Relaxed crystal structures

K2CuVS4 (Fddd), relaxed in r2SCAN+rVV10:
{"group": "Fddd", "origin": 2, "cell": {"a": 5.378, "b": 12.738, "c": 22.367}, "sites": [["K", "16g", 0.125, 0.125, 0.4456], ["Cu", "8a", 0.125, 0.125, 0.125], ["V", "8b", 0.125, 0.125, 0.625], ["S", "32h", 0.1069, 0.2761, 0.9305]]}

NaCu2VSe4 (Ama2), relaxed in r2SCAN+rVV10:
{"group": "Ama2", "cell": {"a": 7.48, "b": 18.038, "c": 5.466}, "sites": [["Na", "4b", 0.75, 0.1929, 0.25], ["Cu", "4a", 0, 0, 0.4721], ["Cu", "4b", 0.25, 0.1128, -0.0452], ["V", "4b", 0.25, 0.1113, 0.4549], ["Se", "8c", -0.0053, 0.1127, 0.695], ["Se", "4b", 0.25, 0.0047, 0.2043], ["Se", "4b", 0.25, 0.2172, 0.2247]]}

NaCu2VSe4 (Cc), relaxed in r2SCAN+rVV10:
{"group": "Cc", "cell": {"a": 5.465, "b": 17.891, "c": 7.722, "beta": 89.38}, "sites": [["Na", "4a", 0, 0.2146, -0.01], ["Cu", "4a", 0.224, 0.3898, 0.113], ["Cu", "4a", 0.2335, -0.0002, 0.3635], ["V", "4a", 0.2246, 0.11, 0.6126], ["Se", "4a", 0.4679, 0.1116, 0.3663], ["Se", "4a", 0.4599, 0.1132, 0.8613], ["Se", "4a", 0.4772, 0.4978, 0.1152], ["Se", "4a", 0.49, 0.2831, 0.1084]]}

KCu2VSe4 (Pma2), relaxed in r2SCAN+rVV10:
{"group": "Pma2", "cell": {"a": 13.566, "b": 5.517, "c": 5.52}, "sites": [["K", "2c", 0.25, 0.2582, 0.73], ["V", "2a", 0, 0, -0.0113], ["Cu", "2a", 0, 0, 0.4889], ["Cu", "2b", 0, 0.5, -0.0107], ["Se", "4d", 0.1013, 0.2388, 0.2261], ["Se", "4d", 0.1017, 0.7618, 0.7491]]}

LiCu2VSe4 (Pma2), relaxed in r2SCAN+rVV10:
{"group": "Pma2", "cell": {"a": 7.924, "b": 8.152, "c": 5.5}, "sites": [["Li", "2b", 0, 0.5, 0], ["Cu", "2a", 0, 0, 0.4985], ["Cu", "2c", 0.25, 0.2427, -0.0005], ["V", "2c", 0.25, 0.24, 0.4995], ["Se", "4d", 0.008, 0.2441, 0.7343], ["Se", "2c", 0.25, 0.0046, 0.2542], ["Se", "2c", 0.25, 0.477, 0.2735]]}

Li2CuVS4 (I-4), relaxed in r2SCAN+rVV10:
{"group": "I-4", "cell": {"a": 5.48, "c": 10.207}, "sites": [["V", "2a", 0, 0, 0], ["Li", "2b", 0, 0, 0.5], ["Cu", "2c", 0, 0.5, 0.25], ["Li", "2d", 0, 0.5, 0.75], ["S", "8g", 0.2161, 0.2393, 0.122]]}

NaCu2VSe4 (P2), no spin, relaxed in r2SCAN+rVV10:
{"group": "P2", "cell": {"a": 7.642, "b": 5.518, "c": 9.106, "beta": 93.43}, "sites": [["Na", "2e", 0.8828, 0.22, 0.3019], ["Cu", "1a", 0, 0.4984, 0], ["Cu", "1c", 0.5, 0.5111, 0], ["Cu", "2e", 0.2692, -0.0179, 0.2212], ["V", "2e", 0.2671, 0.486, 0.2217], ["Se", "2e", 0.0157, 0.7234, 0.224], ["Se", "2e", 0.5169, 0.72, 0.2298], ["Se", "2e", 0.2544, 0.2398, 0.0089], ["Se", "2e", 0.278, 0.2489, 0.4253]]}

NaCu2VSe4 (P1), relaxed in r2SCAN+rVV10:
{"group": "P1", "cell": {"a": 7.638, "b": 5.531, "c": 8.885, "alpha": 80.85, "beta": 92.28, "gamma": 93.6}, "sites": [["Na", "1a", 0.898, 0.136, 0.348], ["Na", "1a", 0.2196, 0.6135, 0.5972], ["Cu", "1a", 0.041, 0.5468, 0.0202], ["Cu", "1a", 0.5432, 0.5625, 0.0126], ["Cu", "1a", 0.3077, 0.984, 0.2388], ["Cu", "1a", 0.7866, 0.0972, 0.7883], ["V", "1a", 0.3054, 0.4837, 0.2419], ["V", "1a", 0.7906, 0.5971, 0.7893], ["Se", "1a", 0.0554, 0.7005, 0.2554], ["Se", "1a", 1.0386, 0.8609, 0.8031], ["Se", "1a", 0.5551, 0.7398, 0.2413], ["Se", "1a", 0.5403, 0.8181, 0.7713], ["Se", "1a", 0.2852, 0.2965, 0.0215], ["Se", "1a", 0.7784, 0.2937, 1.0094], ["Se", "1a", 0.3139, 0.1922, 0.4555], ["Se", "1a", 0.8012, 0.4209, 0.5772]]}

NaCu2VSe4 (P1), relaxed in r2SCAN+rVV10:
{"group": "P1", "cell": {"a": 7.681, "b": 5.503, "c": 9.048, "alpha": 79.43, "beta": 89.01, "gamma": 88.6}, "sites": [["Na", "1a", 0.871, 0.978, 0.433], ["Na", "1a", 0.3508, 0.575, 0.5671], ["Cu", "1a", 0.0148, 0.5162, -0.0105], ["Cu", "1a", 0.516, 0.5111, 0.0055], ["Cu", "1a", 0.2533, 0.9372, 0.2188], ["Cu", "1a", 0.7652, 0.072, 0.7739], ["V", "1a", 0.2547, 0.4378, 0.2197], ["V", "1a", 0.7582, 0.5708, 0.7754], ["Se", "1a", 0.0051, 0.6834, 0.2142], ["Se", "1a", 0.0107, 0.8022, 0.7581], ["Se", "1a", 0.5011, 0.6661, 0.2334], ["Se", "1a", 0.5138, 0.8249, 0.7869], ["Se", "1a", 0.2683, 0.2575, 0.0032], ["Se", "1a", 0.7693, 0.2588, -0.0085], ["Se", "1a", 0.2441, 0.1384, 0.4334], ["Se", "1a", 0.7391, 0.4055, 0.5628]]}
